Relaxed crystal structures

TiTa3O6 (R-3), relaxed in r2SCAN+U:
{"group": "R-3", "cell": {"a": 7.911, "c": 14.43}, "sites": [["Ti", "6c", 0, 0, 0.2745], ["Ta", "18f", 0.2163, 0.1939, 0.0774], ["O", "18f", 0.429, 0.1708, -0.0009], ["O", "18f", 0.0271, 0.2079, 0.1737]]}

TiNb3O6 (R-3), relaxed in r2SCAN+U:
{"group": "R-3", "cell": {"a": 7.934, "c": 14.42}, "sites": [["Ti", "6c", 0, 0, 0.2735], ["Nb", "18f", 0.2168, 0.1954, 0.0777], ["O", "18f", 0.429, 0.1728, -0.0002], ["O", "18f", 0.027, 0.2062, 0.1733]]}

TiW3O8 (P63mc), relaxed in r2SCAN+U:
{"group": "P6_3mc", "cell": {"a": 5.746, "c": 9.684}, "sites": [["Ti", "2b", "1/3", "2/3", 0.502], ["W", "6c", 0.1484, 0.8516, 0.2496], ["O", "2a", 0, 0, 0.396], ["O", "2b", "1/3", "2/3", 0.1511], ["O", "6c", 0.4822, 0.5178, 0.3742], ["O", "6c", 0.1742, 0.8258, 0.631]]}

TiW3O8 (P63mc), relaxed in r2SCANh:
{"group": "P6_3mc", "cell": {"a": 5.717, "c": 9.647}, "sites": [["Ti", "2b", "1/3", "2/3", 0.502], ["W", "6c", 0.1481, 0.8519, 0.2509], ["O", "2a", 0, 0, 0.3965], ["O", "2b", "1/3", "2/3", 0.1523], ["O", "6c", 0.4826, 0.5174, 0.3755], ["O", "6c", 0.1738, 0.8262, 0.6317]]}

Pt3TiO8 (P-1), relaxed in r2SCAN+U:
{"group": "P-1", "cell": {"a": 7.557, "b": 7.101, "c": 6.167, "alpha": 77.32, "beta": 101.73, "gamma": 96.94}, "sites": [["Ti", "2i", 0.5401, 0.8165, 0.1768], ["Pt", "2i", 0.5258, 0.8119, 0.6765], ["Pt", "2i", 0.1791, 0.5083, 0.9174], ["Pt", "2i", 0.1801, 0.5094, 0.4173], ["O", "2i", 0.3682, 0.0329, 0.0839], ["O", "2i", 0.3584, 0.028, 0.5823], ["O", "2i", 0.9334, 0.3541, 0.8953], ["O", "2i", 0.9354, 0.3534, 0.3962], ["O", "2i", 0.7271, 0.6382, 0.2728], ["O", "2i", 0.7367, 0.6459, 0.7722], ["O", "2i", 0.4077, 0.6793, 0.9431], ["O", "2i", 0.4099, 0.6793, 0.4176]]}

Ti3Ta6O14 (P-1), relaxed in r2SCAN+U:
{"group": "P-1", "cell": {"a": 6.791, "b": 6.609, "c": 6.556, "alpha": 96.55, "beta": 73.16, "gamma": 91.41}, "sites": [["Ti", "1e", 0.5, 0.5, 0], ["Ti", "2i", 0.7086, 0.4509, 0.3894], ["Ta", "2i", 0.276, 0.9146, 0.0166], ["Ta", "2i", 0.0957, 0.2787, 0.0057], ["Ta", "2i", 0.8928, 0.0207, 0.3264], ["O", "2i", 0.4, 0.2094, 0.0039], ["O", "2i", 0.7982, 0.4023, 0.0152], ["O", "2i", 0.1855, 0.9432, 0.3373], ["O", "2i", 0.6353, 0.1587, 0.3114], ["O", "2i", -0.0269, 0.3336, 0.3327], ["O", "2i", 0.8071, 0.7187, 0.3213], ["O", "2i", 0.4391, 0.5203, 0.3314]]}
